Relaxed structures: P4/nmm ThOS(001) on Pm-3m SrTiO3(100)

5 cells of ThOS(001) on 5 of SrTiO3(100), with [1-20] along [012]; the film is strained by −1.6% and −1.6% in the plane and +1.7% along its normal. The learned potential PET-MAD placed the film on the substrate, for up to three pairs of terminations. DFT then relaxed up to 6 Å on each side of the interface, with the rest of the substrate held and the rest of the film rigid, and the same atoms of each slab alone.

The interface (115 O, 40 S, 25 Sr, 40 Th and 25 Ti atoms), relaxed in r2SCAN+rVV10:
245
Lattice="3.902 7.804 0 -7.804 3.902 0 0 0 60.48" pbc="T T F"
O -3.856 1.98 7.193
O 0.046 1.979 7.193
O -5.815 3.937 7.186
O -1.913 3.937 7.186
O -3.856 5.881 7.193
O 0.046 5.881 7.193
O -5.815 7.839 7.186
O -1.913 7.839 7.186
O 1.989 7.839 7.186
O -3.856 9.783 7.193
Ti -2.012 1.904 7.28
Ti -5.914 5.806 7.28
Ti -2.012 5.806 7.28
Ti 1.89 5.806 7.28
Ti -2.012 9.708 7.28
Sr -3.937 3.886 9.021
Sr -0.035 3.886 9.021
Sr -3.937 7.787 9.021
Sr -0.035 7.787 9.021
Sr 3.867 7.787 9.021
O -1.932 1.957 9.121
O -5.834 5.859 9.121
O -1.932 5.859 9.121
O 1.97 5.859 9.121
O -1.932 9.761 9.121
Ti -1.994 1.948 11.089
O -3.88 1.952 11.071
O 0.022 1.952 11.071
O -5.825 3.902 11.072
O -1.923 3.902 11.072
Ti -5.896 5.85 11.089
Ti -1.994 5.85 11.089
Ti 1.908 5.85 11.089
O -3.88 5.854 11.071
O 0.022 5.854 11.071
O -5.825 7.804 11.072
O -1.923 7.804 11.072
O 1.979 7.804 11.072
O -3.88 9.756 11.071
Ti -1.994 9.752 11.089
Sr 0 0 13.01
O -1.951 1.951 13.01
Sr -3.902 3.902 13.01
Sr 0 3.902 13.01
O -5.853 5.853 13.01
O -1.951 5.853 13.01
O 1.951 5.853 13.01
Sr -3.902 7.804 13.01
Sr 0 7.804 13.01
O -1.951 9.755 13.01
O -3.902 1.951 14.961
Ti -1.951 1.951 14.961
O 0 1.951 14.961
O -5.853 3.902 14.961
O -1.951 3.902 14.961
O 1.951 3.902 14.961
Ti -5.853 5.853 14.961
O -3.902 5.853 14.961
Ti -1.951 5.853 14.961
O 0 5.853 14.961
Ti 1.951 5.853 14.961
O -1.951 7.804 14.961
O 1.951 7.804 14.961
O -3.902 9.755 14.961
Ti -1.951 9.755 14.961
Sr 0 0 16.912
O -1.951 1.951 16.912
Sr -3.902 3.902 16.912
Sr 0 3.902 16.912
O -5.853 5.853 16.912
O -1.951 5.853 16.912
O 1.951 5.853 16.912
Sr -3.902 7.804 16.912
Sr 0 7.804 16.912
O -1.951 9.755 16.912
O -3.902 1.951 18.863
Ti -1.951 1.951 18.863
O 0 1.951 18.863
O -5.853 3.902 18.863
O -1.951 3.902 18.863
O 1.951 3.902 18.863
Ti -5.853 5.853 18.863
O -3.902 5.853 18.863
Ti -1.951 5.853 18.863
O 0 5.853 18.863
Ti 1.951 5.853 18.863
O -1.951 7.804 18.863
O 1.951 7.804 18.863
O -3.902 9.755 18.863
Ti -1.951 9.755 18.863
O -1.964 1.967 20.804
Sr -3.904 3.901 20.778
Sr -0.002 3.902 20.774
O -5.842 5.84 20.799
O -1.962 5.841 20.804
O 1.947 5.854 20.772
Sr -3.905 7.801 20.772
Sr -0.001 7.804 20.773
O -1.933 9.767 20.798
Sr -3.901 11.704 20.772
O 0.001 5.844 22.731
O -5.846 7.804 22.716
O 1.94 7.803 22.723
O -3.902 9.764 22.706
Ti -1.95 1.932 22.82
O -3.91 1.959 22.804
O -0.002 1.952 22.756
O -5.845 3.912 22.794
O -1.958 3.895 22.811
O -3.893 5.846 22.801
Ti 1.951 5.848 22.791
Ti -5.859 5.864 22.82
Ti -1.94 5.857 22.822
O -1.949 7.806 22.755
Ti -1.971 9.752 22.817
Sr -3.902 3.894 24.502
Sr -0.018 3.908 24.531
Sr -3.911 7.791 24.53
Sr 0.003 7.814 24.532
Sr -3.897 11.7 24.533
O -1.938 1.865 24.727
O 1.973 5.843 24.656
O -5.87 5.932 24.716
O -1.873 5.882 24.726
O -2.041 9.751 24.715
S -1.282 3.634 27.642
S -6.781 4.352 27.647
S -3.667 6.75 27.646
S -0.483 9.056 27.644
S 1.809 5.954 27.694
Th -1.69 0.872 28.828
Th 1.428 3.222 28.843
Th -0.906 6.341 28.833
Th -3.255 9.46 28.839
Th -4.03 3.996 28.884
O -0.129 2.046 30.201
O -2.856 2.443 30.203
O -5.587 2.823 30.203
O 0.253 4.776 30.216
O -2.476 5.173 30.203
O -5.206 5.554 30.202
O 3.388 7.12 30.215
O 0.648 7.517 30.218
O -2.081 7.901 30.201
O -4.812 8.284 30.214
Th -1.296 3.607 31.595
Th -6.77 4.388 31.595
Th 1.82 5.951 31.582
Th -3.641 6.735 31.596
Th -0.518 9.064 31.594
S -1.691 0.876 32.69
S 1.431 3.218 32.69
S -4.032 3.998 32.69
S -0.91 6.339 32.69
S -3.252 9.461 32.69
S -1.301 3.609 34.583
S -6.763 4.389 34.583
S 1.821 5.95 34.583
S -3.642 6.73 34.583
S -0.52 9.072 34.583
Th -1.692 0.876 35.692
Th 1.43 3.217 35.692
Th -4.033 3.998 35.692
Th -0.911 6.339 35.692
Th -3.252 9.46 35.692
O -0.131 2.047 37.071
O -2.862 2.438 37.069
O -5.594 2.828 37.071
O 0.259 4.779 37.069
O -2.473 5.169 37.071
O -5.204 5.559 37.069
O 3.381 7.12 37.069
O 0.649 7.51 37.071
O -2.082 7.9 37.069
O -4.814 8.291 37.071
Th -1.301 3.609 38.449
Th -6.763 4.389 38.449
Th 1.821 5.95 38.449
Th -3.642 6.731 38.449
Th -0.52 9.072 38.449
S -1.691 0.876 39.558
S 1.431 3.218 39.558
S -4.032 3.998 39.558
S -0.91 6.339 39.558
S -3.252 9.461 39.558
S -1.301 3.609 41.452
S -6.763 4.389 41.452
S 1.821 5.95 41.452
S -3.642 6.73 41.452
S -0.52 9.072 41.452
Th -1.692 0.876 42.561
Th 1.43 3.217 42.561
Th -4.033 3.998 42.561
Th -0.911 6.339 42.561
Th -3.252 9.46 42.561
O -0.131 2.047 43.94
O -2.862 2.438 43.938
O -5.594 2.828 43.94
O 0.259 4.779 43.938
O -2.473 5.169 43.94
O -5.204 5.559 43.938
O 3.381 7.12 43.938
O 0.649 7.51 43.94
O -2.082 7.9 43.938
O -4.814 8.291 43.94
Th -1.301 3.609 45.318
Th -6.763 4.389 45.318
Th 1.821 5.95 45.318
Th -3.642 6.731 45.318
Th -0.52 9.072 45.318
S -1.691 0.876 46.427
S 1.431 3.218 46.427
S -4.032 3.998 46.427
S -0.91 6.339 46.427
S -3.252 9.461 46.427
S -1.301 3.609 48.321
S -6.763 4.389 48.321
S 1.821 5.95 48.321
S -3.642 6.73 48.321
S -0.52 9.072 48.321
Th -1.694 0.876 49.424
Th 1.428 3.217 49.424
Th -4.035 3.998 49.424
Th -0.913 6.339 49.424
Th -3.255 9.46 49.424
O -0.128 2.047 50.792
O -2.861 2.436 50.792
O -5.591 2.827 50.792
O 0.261 4.777 50.792
O -2.469 5.168 50.792
O -5.202 5.558 50.792
O 3.383 7.118 50.792
O 0.652 7.51 50.792
O -2.08 7.899 50.792
O -4.811 8.29 50.792
Th -1.302 3.603 52.152
Th -6.765 4.383 52.152
Th 1.819 5.944 52.152
Th -3.644 6.724 52.152
Th -0.522 9.065 52.152
S -1.693 0.875 53.301
S 1.429 3.216 53.301
S -4.034 3.996 53.301
S -0.912 6.338 53.301
S -3.253 9.459 53.301

The strained slab of P4/nmm ThOS(001) alone (40 O, 40 S and 40 Th atoms), relaxed in r2SCAN+rVV10:
120
Lattice="3.902 7.804 0 -7.804 3.902 0 0 0 40.32" pbc="T T F"
S -1.302 3.609 7.308
S -6.765 4.39 7.307
S 1.82 5.951 7.307
S -3.643 6.731 7.307
S -0.522 9.072 7.307
Th -1.693 0.877 8.485
Th 1.428 3.218 8.486
Th -4.034 3.999 8.486
Th -0.913 6.34 8.485
Th -3.254 9.462 8.485
O -0.131 2.049 9.863
O -2.862 2.439 9.863
O -5.594 2.829 9.863
O 0.259 4.78 9.862
O -2.472 5.17 9.863
O -5.204 5.56 9.863
O 3.381 7.121 9.863
O 0.649 7.512 9.863
O -2.082 7.901 9.862
O -4.814 8.292 9.863
Th -1.302 3.609 11.234
Th -6.765 4.389 11.234
Th 1.819 5.95 11.234
Th -3.643 6.731 11.234
Th -0.522 9.072 11.234
S -1.692 0.878 12.346
S 1.429 3.219 12.346
S -4.034 4 12.346
S -0.912 6.341 12.346
S -3.253 9.463 12.346
S -1.302 3.611 14.24
S -6.765 4.391 14.24
S 1.819 5.952 14.24
S -3.643 6.732 14.24
S -0.522 9.073 14.24
Th -1.693 0.878 15.349
Th 1.428 3.219 15.349
Th -4.035 3.999 15.349
Th -0.913 6.341 15.349
Th -3.254 9.462 15.349
O -0.133 2.049 16.728
O -2.864 2.44 16.726
O -5.596 2.83 16.728
O 0.257 4.781 16.726
O -2.474 5.171 16.728
O -5.205 5.561 16.726
O 3.379 7.122 16.726
O 0.647 7.512 16.728
O -2.084 7.902 16.726
O -4.816 8.293 16.728
Th -1.302 3.611 18.106
Th -6.765 4.391 18.106
Th 1.819 5.952 18.106
Th -3.644 6.732 18.106
Th -0.522 9.074 18.106
S -1.692 0.878 19.215
S 1.429 3.219 19.215
S -4.034 4 19.215
S -0.912 6.341 19.215
S -3.253 9.463 19.215
S -1.302 3.611 21.108
S -6.765 4.391 21.108
S 1.819 5.952 21.108
S -3.643 6.732 21.108
S -0.522 9.073 21.108
Th -1.693 0.878 22.218
Th 1.428 3.219 22.218
Th -4.035 3.999 22.218
Th -0.913 6.341 22.218
Th -3.254 9.462 22.218
O -0.133 2.049 23.596
O -2.864 2.44 23.595
O -5.596 2.83 23.596
O 0.257 4.781 23.595
O -2.474 5.171 23.596
O -5.205 5.561 23.595
O 3.379 7.122 23.595
O 0.647 7.512 23.596
O -2.084 7.902 23.595
O -4.816 8.293 23.596
Th -1.302 3.611 24.975
Th -6.765 4.391 24.975
Th 1.819 5.952 24.975
Th -3.644 6.732 24.975
Th -0.522 9.074 24.975
S -1.692 0.878 26.084
S 1.429 3.219 26.084
S -4.034 4 26.084
S -0.912 6.341 26.084
S -3.253 9.463 26.084
S -1.302 3.611 27.977
S -6.765 4.391 27.977
S 1.819 5.952 27.977
S -3.643 6.732 27.977
S -0.522 9.073 27.977
Th -1.696 0.878 29.081
Th 1.426 3.219 29.081
Th -4.037 4 29.081
Th -0.915 6.341 29.081
Th -3.256 9.462 29.081
O -0.13 2.049 30.449
O -2.862 2.438 30.448
O -5.593 2.829 30.449
O 0.259 4.779 30.448
O -2.471 5.17 30.449
O -5.204 5.559 30.448
O 3.381 7.12 30.448
O 0.651 7.512 30.449
O -2.082 7.901 30.448
O -4.812 8.292 30.449
Th -1.304 3.604 31.808
Th -6.767 4.385 31.808
Th 1.817 5.946 31.808
Th -3.645 6.726 31.808
Th -0.524 9.067 31.808
S -1.694 0.877 32.957
S 1.427 3.218 32.957
S -4.035 3.998 32.957
S -0.914 6.339 32.957
S -3.255 9.461 32.957

The interface (115 O, 40 S, 25 Sr, 40 Th and 25 Ti atoms), relaxed in r2SCAN+rVV10:
245
Lattice="3.902 7.804 0 -7.804 3.902 0 0 0 60.48" pbc="T T F"
O -1.954 1.948 7.388
O -5.856 5.85 7.388
O -1.954 5.85 7.388
O 1.948 5.85 7.388
O -1.954 9.752 7.388
Sr -7.8 3.904 7.597
Sr -3.898 3.904 7.597
Sr 0.004 3.904 7.597
Sr -3.898 7.806 7.597
Sr 0.004 7.806 7.597
O -0.001 1.949 9.334
Ti -1.95 1.952 9.289
O -5.854 3.9 9.333
O -1.952 3.9 9.333
O 1.95 3.9 9.333
Ti -5.852 5.854 9.289
O -3.903 5.851 9.334
Ti -1.95 5.854 9.289
O -0.001 5.851 9.334
Ti 1.952 5.854 9.289
O -1.952 7.802 9.333
O 1.95 7.802 9.333
O -3.903 9.753 9.334
Ti -1.95 9.756 9.289
O -0.001 9.753 9.334
O -1.952 1.949 11.3
Sr -7.802 3.903 11.342
Sr -3.9 3.903 11.342
Sr 0.002 3.903 11.342
O -5.854 5.851 11.3
O -1.952 5.851 11.3
O 1.95 5.851 11.3
Sr -3.9 7.805 11.342
Sr 0.002 7.805 11.342
O -1.952 9.753 11.3
O -3.902 1.951 13.235
Ti -1.951 1.951 13.235
O 0 1.951 13.235
O -5.853 3.902 13.235
O -1.951 3.902 13.235
O 1.951 3.902 13.235
Ti -5.853 5.853 13.235
O -3.902 5.853 13.235
Ti -1.951 5.853 13.235
O 0 5.853 13.235
Ti 1.951 5.853 13.235
O -1.951 7.804 13.235
O 1.951 7.804 13.235
O -3.902 9.755 13.235
Ti -1.951 9.755 13.235
Sr 0 0 15.186
O -1.951 1.951 15.186
Sr -3.902 3.902 15.186
Sr 0 3.902 15.186
O -5.853 5.853 15.186
O -1.951 5.853 15.186
O 1.951 5.853 15.186
Sr -3.902 7.804 15.186
Sr 0 7.804 15.186
O -1.951 9.755 15.186
O -3.902 1.951 17.137
Ti -1.951 1.951 17.137
O 0 1.951 17.137
O -5.853 3.902 17.137
O -1.951 3.902 17.137
O 1.951 3.902 17.137
Ti -5.853 5.853 17.137
O -3.902 5.853 17.137
Ti -1.951 5.853 17.137
O 0 5.853 17.137
Ti 1.951 5.853 17.137
O -1.951 7.804 17.137
O 1.951 7.804 17.137
O -3.902 9.755 17.137
Ti -1.951 9.755 17.137
Sr 0 0 19.088
O -1.951 1.951 19.088
Sr -3.902 3.902 19.088
Sr 0 3.902 19.088
O -5.853 5.853 19.088
O -1.951 5.853 19.088
O 1.951 5.853 19.088
Sr -3.902 7.804 19.088
Sr 0 7.804 19.088
O -1.951 9.755 19.088
O -3.94 5.884 20.917
Ti -1.951 1.933 21.032
O -5.862 3.922 21
O -1.955 3.896 21.041
Ti -5.838 5.818 21.021
Ti 1.95 5.854 21.016
O 1.919 7.8 20.966
O -3.911 9.747 20.959
Ti -1.973 9.742 21.027
O 0.001 1.946 21.054
O -3.913 1.972 21.075
O 1.918 3.919 21.067
Ti -1.981 5.826 21.066
O -0.026 5.853 21.141
O -1.944 7.83 21.055
O -2.323 5.868 22.933
Sr -3.939 7.83 22.905
O -1.912 1.84 22.979
Sr -3.981 3.846 23.003
Sr 0.019 3.79 22.969
O 2.127 5.966 22.983
Sr 0.036 7.813 22.959
O -2.085 9.907 22.986
Sr -0.01 0.005 23.091
O -5.758 5.828 23.069
O 0.04 5.817 24.495
O -1.995 3.919 24.593
O -2.018 7.802 24.586
Ti -1.72 5.734 24.781
Ti 2.015 5.782 24.849
O -5.732 7.84 24.797
O -0.067 9.746 24.75
Ti -2.13 1.908 24.886
Ti -2.008 9.567 24.878
O -0.026 2.025 24.994
Ti -6.071 5.821 24.996
O 1.864 7.871 24.999
O -3.908 9.819 25.035
O -5.709 4.048 25.086
O -2.314 5.909 26.479
S -2.51 2.939 27.408
S 0.77 5.545 27.409
S -5.137 6.272 27.383
S -1.795 8.834 27.431
S 3.675 7.854 27.616
Th -5.336 3.581 28.643
Th -2.191 5.905 28.561
Th 0.13 2.761 28.677
Th 0.958 8.23 28.672
Th -4.518 9.06 28.678
O 1.714 3.952 30.023
O -1.012 4.334 29.982
O -3.767 4.727 29.961
O -0.619 7.086 29.982
O -3.376 7.476 29.969
O -0.241 9.813 30.022
O -1.424 1.613 30.072
O -6.475 5.142 30.056
O 2.102 6.671 30.07
O -2.954 10.198 30.059
Th -2.595 3.181 31.39
Th 0.531 5.509 31.396
Th -4.919 6.302 31.392
Th 3.664 7.859 31.419
Th -1.793 8.634 31.389
S 0.149 2.785 32.507
S -5.314 3.565 32.507
S -2.192 5.906 32.507
S 0.929 8.248 32.507
S -4.534 9.028 32.507
S -2.583 3.176 34.4
S 0.539 5.517 34.4
S -4.924 6.298 34.4
S 3.66 7.858 34.4
S -1.802 8.639 34.4
Th 0.148 2.784 35.51
Th -5.315 3.565 35.51
Th -2.193 5.906 35.51
Th 0.928 8.247 35.51
Th -4.535 9.028 35.51
O -1.414 1.615 36.889
O 1.708 3.956 36.889
O -1.023 4.346 36.887
O -3.755 4.736 36.889
O -6.486 5.127 36.887
O 2.099 6.687 36.887
O -0.633 7.077 36.889
O -3.364 7.468 36.887
O -0.243 9.809 36.887
O -2.974 10.199 36.889
Th -2.583 3.176 38.267
Th 0.539 5.518 38.267
Th -4.924 6.298 38.267
Th 3.66 7.859 38.267
Th -1.802 8.639 38.267
S 0.149 2.785 39.376
S -5.314 3.565 39.376
S -2.192 5.906 39.376
S 0.929 8.248 39.376
S -4.534 9.028 39.376
S -2.583 3.176 41.269
S 0.539 5.517 41.269
S -4.924 6.298 41.269
S 3.66 7.858 41.269
S -1.802 8.639 41.269
Th 0.148 2.784 42.379
Th -5.315 3.565 42.379
Th -2.193 5.906 42.379
Th 0.928 8.247 42.379
Th -4.535 9.028 42.379
O -1.414 1.615 43.757
O 1.708 3.956 43.757
O -1.023 4.346 43.755
O -3.755 4.736 43.757
O -6.486 5.127 43.755
O 2.099 6.687 43.755
O -0.633 7.077 43.757
O -3.364 7.468 43.755
O -0.243 9.809 43.755
O -2.974 10.199 43.757
Th -2.583 3.176 45.135
Th 0.539 5.518 45.135
Th -4.924 6.298 45.135
Th 3.66 7.859 45.135
Th -1.802 8.639 45.135
S 0.149 2.785 46.245
S -5.314 3.565 46.245
S -2.192 5.906 46.245
S 0.929 8.248 46.245
S -4.534 9.028 46.245
S -2.583 3.176 48.138
S 0.539 5.517 48.138
S -4.924 6.298 48.138
S 3.66 7.858 48.138
S -1.802 8.639 48.138
Th 0.146 2.785 49.242
Th -5.317 3.565 49.242
Th -2.196 5.906 49.242
Th 0.926 8.247 49.242
Th -4.537 9.028 49.242
O -1.41 1.614 50.61
O 1.711 3.955 50.61
O -1.021 4.345 50.609
O -3.752 4.736 50.61
O -6.484 5.125 50.609
O 2.1 6.686 50.609
O -0.63 7.077 50.61
O -3.362 7.466 50.609
O -0.241 9.807 50.609
O -2.971 10.199 50.61
Th -2.585 3.17 51.969
Th 0.537 5.511 51.969
Th -4.926 6.291 51.969
Th 3.659 7.852 51.969
Th -1.804 8.633 51.969
S 0.147 2.783 53.118
S -5.316 3.564 53.118
S -2.194 5.905 53.118
S 0.927 8.246 53.118
S -4.536 9.026 53.118
